Relaxed structures: R-3m PdCoO2(0001) on F-43m AlSb(111)B

9 cells of PdCoO2(0001) on 4 of AlSb(111)B, with [11-20] along [10-1]; the film is strained by +3.2% and +3.2% in the plane and −1.0% along its normal. The learned potential PET-MAD placed the film on the substrate, for up to three pairs of terminations. DFT then relaxed up to 6 Å on each side of the interface, with the rest of the substrate held and the rest of the film rigid, and the same atoms of each slab alone.

The interface (28 Al, 18 Co, 36 O, 18 Pd and 28 Sb atoms), relaxed in r2SCAN+rVV10:
128
Lattice="8.7189 0 0 4.3594 7.5508 0 0 0 48" pbc="T T F"
Sb 10.894 6.284 6.636
Al 10.907 4.047 8.337
Al 8.963 7.416 8.334
Al 12.833 7.406 8.322
Sb 2.177 1.253 8.857
Al 6.552 3.776 9.262
Sb 6.549 1.225 9.558
Sb 4.342 5.051 9.559
Sb 8.759 5.056 9.558
Al 2.178 1.259 11.822
Al 6.54 1.268 12.194
Al 4.369 5.029 12.195
Al 8.71 5.028 12.195
Sb 4.359 2.517 12.974
Sb 8.719 2.517 12.974
Sb 6.539 6.292 12.974
Sb 10.899 6.292 12.974
Al 4.359 2.517 15.643
Al 8.719 2.517 15.643
Al 6.539 6.292 15.643
Al 10.899 6.292 15.643
Sb 0 0 16.533
Sb 4.359 0 16.533
Sb 2.18 3.775 16.533
Sb 6.539 3.775 16.533
Al 0 0 19.203
Al 4.359 0 19.203
Al 2.18 3.775 19.203
Al 6.539 3.775 19.203
Sb 2.18 1.258 20.093
Sb 6.539 1.258 20.093
Sb 4.359 5.034 20.093
Sb 8.719 5.034 20.093
Al 2.18 1.258 22.762
Al 6.539 1.258 22.762
Al 4.359 5.034 22.762
Al 8.719 5.034 22.762
Sb 4.359 2.517 23.652
Sb 8.719 2.517 23.652
Sb 6.539 6.292 23.652
Sb 10.899 6.292 23.652
Al 8.757 2.431 26.265
Al 4.362 2.572 26.306
Al 6.433 6.174 26.302
Al 10.76 6.316 26.384
Sb 4.108 0.074 27.177
Sb 10.865 3.732 27.246
Sb 6.628 3.665 27.269
Sb 13.038 7.509 27.261
Sb 6.185 0.791 29.672
Sb 9.041 5.591 29.67
Sb 4.671 4.886 29.799
Al 0.367 0.431 29.943
Al 3.295 0.596 29.907
Al 2.006 3.213 29.936
Al 7.366 3.329 29.967
Pd 1.815 1.456 31.612
Pd 10.528 6.536 31.613
Pd 4.728 1.476 31.687
Pd 7.656 1.503 31.678
Pd 9.078 3.936 31.669
Pd 7.634 6.473 31.679
Pd 3.273 4.026 31.753
Pd 6.074 4.044 31.779
Pd 4.7 6.494 31.775
O 1.79 1.476 33.791
O 4.684 1.497 33.809
O 7.616 1.488 33.812
O 3.239 3.993 33.845
O 9.055 3.979 33.81
O 7.583 6.505 33.807
O 10.525 6.504 33.791
O 6.152 3.992 33.857
O 4.698 6.516 33.855
Co 3.241 0.639 34.732
Co 6.148 0.637 34.727
Co 9.059 0.644 34.749
Co 10.506 3.152 34.745
Co 9.057 5.673 34.728
Co 4.694 3.153 34.763
Co 7.609 3.153 34.755
Co 6.152 5.674 34.766
Co 11.956 5.676 34.756
O 3.237 2.308 35.667
O 6.15 2.306 35.669
O 9.059 2.315 35.666
O 4.693 4.834 35.681
O 7.614 4.836 35.669
O 10.499 4.835 35.664
O 9.056 7.349 35.653
O 6.155 7.358 35.668
O 11.954 7.359 35.666
Pd 3.239 2.317 37.657
Pd 6.145 2.317 37.657
Pd 9.052 2.317 37.657
Pd 4.692 4.834 37.657
Pd 7.598 4.834 37.657
Pd 10.505 4.834 37.657
Pd 6.145 7.351 37.657
Pd 9.052 7.351 37.657
Pd 11.958 7.351 37.657
O 3.236 2.32 39.623
O 6.142 2.32 39.623
O 9.048 2.32 39.623
O 4.689 4.837 39.623
O 7.595 4.837 39.623
O 10.501 4.837 39.623
O 6.142 7.354 39.623
O 9.048 7.354 39.623
O 11.955 7.354 39.623
Co 1.782 1.483 40.57
Co 4.689 1.483 40.57
Co 7.595 1.483 40.57
Co 3.235 4 40.57
Co 6.142 4 40.57
Co 9.048 4 40.57
Co 4.689 6.517 40.57
Co 7.595 6.517 40.57
Co 10.501 6.517 40.57
O 3.236 0.645 41.4
O 6.143 0.645 41.4
O 9.049 0.645 41.4
O 4.689 3.162 41.4
O 7.596 3.162 41.4
O 10.502 3.162 41.4
O 6.143 5.679 41.4
O 9.049 5.679 41.4
O 11.955 5.679 41.4

The strained slab of R-3m PdCoO2(0001) alone (18 Co, 36 O and 18 Pd atoms), relaxed in r2SCAN+rVV10:
72
Lattice="8.7189 0 0 4.3594 7.5508 0 0 0 23.04" pbc="T T F"
Pd 1.794 1.471 6.72
Pd 4.698 1.47 6.72
Pd 7.611 1.469 6.72
Pd 3.25 3.987 6.72
Pd 6.154 3.992 6.72
Pd 9.058 3.987 6.72
Pd 4.701 6.505 6.719
Pd 7.607 6.505 6.72
Pd 10.514 6.508 6.72
O 1.782 1.463 8.748
O 4.688 1.462 8.747
O 7.595 1.462 8.748
O 3.235 3.98 8.748
O 6.141 3.98 8.747
O 9.048 3.979 8.748
O 4.688 6.496 8.747
O 7.595 6.496 8.748
O 10.501 6.496 8.748
Co 3.235 0.623 9.67
Co 6.141 0.624 9.67
Co 9.048 0.623 9.671
Co 4.688 3.14 9.67
Co 7.594 3.14 9.67
Co 10.501 3.14 9.67
Co 6.141 5.657 9.671
Co 9.047 5.657 9.671
Co 11.954 5.657 9.67
O 3.236 2.302 10.596
O 6.142 2.302 10.596
O 9.048 2.302 10.595
O 4.689 4.819 10.596
O 7.595 4.819 10.596
O 10.502 4.819 10.595
O 6.143 7.336 10.596
O 9.049 7.336 10.596
O 11.954 7.336 10.596
Pd 3.235 2.304 12.592
Pd 6.141 2.304 12.592
Pd 9.047 2.304 12.592
Pd 4.688 4.821 12.592
Pd 7.594 4.821 12.592
Pd 10.5 4.821 12.592
Pd 6.141 7.338 12.592
Pd 9.047 7.338 12.592
Pd 11.954 7.338 12.592
O 3.231 2.307 14.558
O 6.138 2.307 14.558
O 9.044 2.307 14.558
O 4.684 4.824 14.558
O 7.591 4.824 14.558
O 10.497 4.824 14.558
O 6.138 7.341 14.558
O 9.044 7.341 14.558
O 11.95 7.341 14.558
Co 1.778 1.47 15.505
Co 4.684 1.47 15.505
Co 7.59 1.47 15.505
Co 3.231 3.987 15.505
Co 6.137 3.987 15.505
Co 9.043 3.987 15.505
Co 4.684 6.504 15.505
Co 7.59 6.504 15.505
Co 10.497 6.504 15.505
O 3.232 0.632 16.335
O 6.138 0.632 16.335
O 9.045 0.632 16.335
O 4.685 3.149 16.335
O 7.591 3.149 16.335
O 10.498 3.149 16.335
O 6.138 5.666 16.335
O 9.045 5.666 16.335
O 11.951 5.666 16.335

The interface (28 Al, 18 Co, 36 O, 18 Pd and 28 Sb atoms), relaxed in r2SCAN+rVV10:
128
Lattice="8.7189 0 0 4.3594 7.5508 0 0 0 48" pbc="T T F"
Sb 4.366 0.295 7.229
Sb 2.45 3.615 7.228
Sb 6.287 3.62 7.229
Al 8.725 2.696 7.271
Al 6.704 6.192 7.269
Al 10.739 6.187 7.276
Sb 4.363 7.543 7.362
Al 4.37 0.004 9.915
Al 2.187 3.78 9.913
Al 6.548 3.781 9.914
Al 0.009 0.005 10.07
Sb 2.207 1.273 10.879
Sb 6.532 1.274 10.878
Sb 4.367 5.019 10.878
Sb 8.728 5.04 10.855
Al 2.18 1.258 13.533
Al 6.539 1.258 13.533
Al 4.359 5.034 13.533
Al 8.719 5.034 13.533
Sb 4.359 2.517 14.423
Sb 8.719 2.517 14.423
Sb 6.539 6.292 14.423
Sb 10.899 6.292 14.423
Al 4.359 2.517 17.092
Al 8.719 2.517 17.092
Al 6.539 6.292 17.092
Al 10.899 6.292 17.092
Sb 0 0 17.982
Sb 4.359 0 17.982
Sb 2.18 3.775 17.982
Sb 6.539 3.775 17.982
Al 0 0 20.652
Al 4.359 0 20.652
Al 2.18 3.775 20.652
Al 6.539 3.775 20.652
Sb 2.18 1.258 21.542
Sb 6.539 1.258 21.542
Sb 4.359 5.034 21.542
Sb 8.719 5.034 21.542
Al 2.18 1.258 24.211
Al 6.539 1.258 24.211
Al 4.359 5.034 24.211
Al 8.719 5.034 24.211
Sb 6.544 6.317 24.923
Sb 4.403 2.522 25.116
Sb 8.705 2.52 25.169
Sb 10.897 6.281 25.2
Sb 6.322 3.263 27.451
Al 6.503 6.261 27.49
Al 10.894 6.014 27.893
Sb 2.092 3.46 29.029
Sb 4.389 7.149 29.075
Sb 8.646 7.105 29.063
Al 7.961 2.524 29.53
Al 4.861 2.552 29.559
Al 6.481 5.091 29.774
Pd 10.83 5.883 30.385
Pd 2.052 0.727 31.057
Pd 4.958 0.832 31.215
Pd 7.907 0.819 31.216
Pd 9.412 3.358 31.236
Pd 6.441 3.304 31.293
Pd 3.448 3.392 31.261
Pd 4.844 5.882 31.282
Pd 8.104 5.878 31.283
O 2.108 0.76 33.285
O 5.024 0.772 33.322
O 7.9 0.769 33.322
O 3.573 3.286 33.336
O 9.355 3.284 33.324
O 5.008 5.768 33.347
O 7.919 5.768 33.346
O 10.825 5.795 33.296
O 6.464 3.272 33.388
Co 3.553 1.593 34.239
Co 9.376 1.591 34.233
Co 10.824 4.132 34.24
Co 6.464 6.635 34.245
Co 9.387 6.623 34.239
Co 12.259 6.622 34.241
Co 6.463 1.593 34.273
Co 5.009 4.112 34.282
Co 7.92 4.111 34.278
O 2.104 2.431 35.163
O 5.002 2.426 35.185
O 7.929 2.424 35.183
O 3.547 4.959 35.175
O 6.466 4.961 35.189
O 9.382 4.959 35.173
O 5.013 7.474 35.164
O 7.916 7.473 35.164
O 10.823 7.461 35.17
Pd 2.105 2.434 37.163
Pd 5.011 2.434 37.163
Pd 7.917 2.434 37.163
Pd 3.558 4.951 37.163
Pd 6.464 4.951 37.163
Pd 9.371 4.951 37.163
Pd 5.011 7.468 37.163
Pd 7.917 7.468 37.163
Pd 10.824 7.468 37.163
O 2.102 2.431 39.129
O 5.008 2.431 39.129
O 7.914 2.431 39.129
O 3.555 4.948 39.129
O 6.461 4.948 39.129
O 9.367 4.948 39.129
O 5.008 7.465 39.129
O 7.914 7.465 39.129
O 10.82 7.465 39.129
Co 2.101 0.751 40.076
Co 5.007 0.751 40.076
Co 7.914 0.751 40.076
Co 3.554 3.268 40.076
Co 6.461 3.268 40.076
Co 9.367 3.268 40.076
Co 5.007 5.785 40.076
Co 7.914 5.785 40.076
Co 10.82 5.785 40.076
O 3.555 1.589 40.906
O 6.462 1.589 40.906
O 9.368 1.589 40.906
O 5.008 4.106 40.906
O 7.915 4.106 40.906
O 10.821 4.106 40.906
O 6.462 6.623 40.906
O 9.368 6.623 40.906
O 12.274 6.623 40.906

The interface (28 Al, 18 Co, 36 O, 18 Pd and 28 Sb atoms), relaxed in r2SCAN+rVV10:
128
Lattice="8.7189 0 0 4.3594 7.5508 0 0 0 48" pbc="T T F"
Sb 10.894 6.284 6.506
Al 10.907 4.047 8.207
Al 8.963 7.416 8.204
Al 12.833 7.406 8.193
Sb 2.177 1.253 8.728
Al 6.552 3.776 9.133
Sb 6.549 1.225 9.428
Sb 4.342 5.051 9.429
Sb 8.759 5.056 9.428
Al 2.178 1.259 11.693
Al 6.54 1.268 12.065
Al 4.369 5.029 12.065
Al 8.71 5.028 12.065
Sb 4.359 2.517 12.844
Sb 8.719 2.517 12.844
Sb 6.539 6.292 12.844
Sb 10.899 6.292 12.844
Al 4.359 2.517 15.514
Al 8.719 2.517 15.514
Al 6.539 6.292 15.514
Al 10.899 6.292 15.514
Sb 0 0 16.404
Sb 4.359 0 16.404
Sb 2.18 3.775 16.404
Sb 6.539 3.775 16.404
Al 0 0 19.073
Al 4.359 0 19.073
Al 2.18 3.775 19.073
Al 6.539 3.775 19.073
Sb 2.18 1.258 19.963
Sb 6.539 1.258 19.963
Sb 4.359 5.034 19.963
Sb 8.719 5.034 19.963
Al 2.18 1.258 22.633
Al 6.539 1.258 22.633
Al 4.359 5.034 22.633
Al 8.719 5.034 22.633
Sb 4.359 2.517 23.523
Sb 8.719 2.517 23.523
Sb 6.539 6.292 23.523
Sb 10.899 6.292 23.523
Al 11.012 6.238 26.136
Al 4.487 2.492 26.161
Al 8.596 2.501 26.236
Al 6.493 6.189 26.231
Sb 2.224 3.692 26.875
Sb 8.787 7.461 26.904
Sb 4.372 7.542 27.197
Sb 6.491 3.749 27.366
Sb 2.877 4.806 29.465
Sb 5.358 0.817 29.659
Sb 8.445 5.763 29.669
Al 8.217 0.824 29.819
Al 2.566 0.54 29.975
Al 9.796 2.941 29.984
Al 5.256 3.806 30.658
O 8.303 0.464 31.627
O 6.699 3.087 31.672
O 5.411 5.375 31.697
O 2.54 0.482 31.772
O 4.045 3.031 31.833
O 9.768 3.029 31.785
O 8.342 5.527 31.809
O 11.237 5.503 31.848
O 5.418 0.507 31.861
Co 8.309 2.17 32.701
Co 5.411 7.179 32.69
Co 11.235 7.185 32.736
Co 2.517 2.172 32.756
Co 5.419 2.159 32.825
Co 3.947 4.692 32.812
Co 6.864 4.681 32.763
Co 9.791 4.691 32.773
Co 8.335 7.2 32.781
O 1.033 1.311 33.613
O 3.947 1.318 33.7
O 6.906 1.326 33.655
O 2.499 3.833 33.696
O 8.31 3.818 33.658
O 5.433 3.858 33.712
O 3.982 6.384 33.65
O 6.848 6.364 33.659
O 9.793 6.364 33.688
Pd 1.049 1.319 35.646
Pd 3.954 1.323 35.683
Pd 6.891 1.325 35.664
Pd 2.507 3.836 35.681
Pd 8.319 3.825 35.665
Pd 5.431 3.85 35.687
Pd 3.974 6.373 35.663
Pd 6.858 6.365 35.666
Pd 9.787 6.36 35.677
O 1.062 1.326 37.658
O 3.968 1.326 37.658
O 6.875 1.326 37.658
O 2.515 3.843 37.658
O 5.421 3.843 37.658
O 8.328 3.843 37.658
O 3.968 6.36 37.658
O 6.875 6.36 37.658
O 9.781 6.36 37.658
Co 2.514 0.487 38.58
Co 5.421 0.487 38.58
Co 8.327 0.487 38.58
Co 3.967 3.004 38.58
Co 6.874 3.004 38.58
Co 9.78 3.004 38.58
Co 5.421 5.521 38.58
Co 8.327 5.521 38.58
Co 11.233 5.521 38.58
O 2.516 2.167 39.487
O 5.422 2.167 39.487
O 8.328 2.167 39.487
O 3.969 4.683 39.487
O 6.875 4.683 39.487
O 9.781 4.683 39.487
O 5.422 7.2 39.487
O 8.328 7.2 39.487
O 11.235 7.2 39.487
Pd 2.527 2.176 41.535
Pd 5.433 2.176 41.535
Pd 8.34 2.176 41.535
Pd 3.98 4.693 41.535
Pd 6.886 4.693 41.535
Pd 9.793 4.693 41.535
Pd 5.433 7.21 41.535
Pd 8.34 7.21 41.535
Pd 11.246 7.21 41.535

The strained slab of R-3m PdCoO2(0001) alone (18 Co, 36 O and 18 Pd atoms), relaxed in r2SCAN+rVV10:
72
Lattice="8.7189 0 0 4.3594 7.5508 0 0 0 23.04" pbc="T T F"
O 2.534 0.485 6.696
O 5.44 0.485 6.697
O 8.346 0.485 6.697
O 3.987 3.002 6.697
O 6.893 3.002 6.697
O 9.8 3.002 6.697
O 5.44 5.519 6.697
O 8.346 5.519 6.697
O 11.252 5.519 6.697
Co 2.535 2.163 7.549
Co 5.441 2.163 7.549
Co 8.347 2.163 7.548
Co 3.988 4.68 7.549
Co 6.894 4.68 7.549
Co 9.8 4.68 7.549
Co 5.441 7.197 7.549
Co 8.347 7.197 7.549
Co 11.254 7.197 7.549
O 1.081 1.324 8.49
O 3.988 1.324 8.49
O 6.894 1.324 8.49
O 2.535 3.841 8.49
O 5.441 3.841 8.49
O 8.347 3.841 8.49
O 3.988 6.358 8.489
O 6.894 6.358 8.49
O 9.8 6.358 8.49
Pd 1.08 1.322 10.463
Pd 3.986 1.322 10.462
Pd 6.892 1.322 10.462
Pd 2.533 3.839 10.462
Pd 5.439 3.839 10.462
Pd 8.345 3.839 10.462
Pd 3.986 6.356 10.462
Pd 6.892 6.356 10.462
Pd 9.799 6.356 10.462
O 1.079 1.321 12.459
O 3.985 1.321 12.459
O 6.891 1.321 12.459
O 2.532 3.838 12.459
O 5.438 3.838 12.459
O 8.345 3.838 12.459
O 3.985 6.354 12.459
O 6.891 6.354 12.459
O 9.798 6.354 12.459
Co 2.531 0.482 13.381
Co 5.437 0.482 13.381
Co 8.344 0.482 13.381
Co 3.984 2.999 13.381
Co 6.891 2.999 13.381
Co 9.797 2.999 13.381
Co 5.437 5.516 13.381
Co 8.344 5.516 13.381
Co 11.25 5.516 13.381
O 2.533 2.161 14.288
O 5.439 2.161 14.288
O 8.345 2.161 14.288
O 3.986 4.678 14.288
O 6.892 4.678 14.288
O 9.798 4.678 14.288
O 5.439 7.195 14.288
O 8.345 7.195 14.288
O 11.251 7.195 14.288
Pd 2.544 2.171 16.336
Pd 5.45 2.171 16.336
Pd 8.356 2.171 16.336
Pd 3.997 4.688 16.336
Pd 6.903 4.688 16.336
Pd 9.81 4.688 16.336
Pd 5.45 7.205 16.336
Pd 8.356 7.205 16.336
Pd 11.263 7.205 16.336
